Relaxed structures from a DFT study of gaseous VBr; name: vanadium monobromide

They can include metastable forms and fragments. An ion may have rearranged or come apart. Learned potentials proposed many of the starting structures.

The neutral form of VBr (1 Br and 1 V atoms, quintet), relaxed in ωB97X-D3(BJ):
2
pbc="F F F"
V 0.029 -0.418 -1.114
Br -0.029 0.418 1.114

The cation of VBr (1 Br and 1 V atoms, charge +1, quartet), relaxed in ωB97X-D3(BJ):
2
pbc="F F F"
V 0.021 -0.42 -1.054
Br -0.021 0.42 1.054

The anion of VBr (1 Br and 1 V atoms, charge -1, quartet), relaxed in ωB97X-D3(BJ):
2
pbc="F F F"
V 0.044 -0.447 -1.164
Br -0.044 0.447 1.164
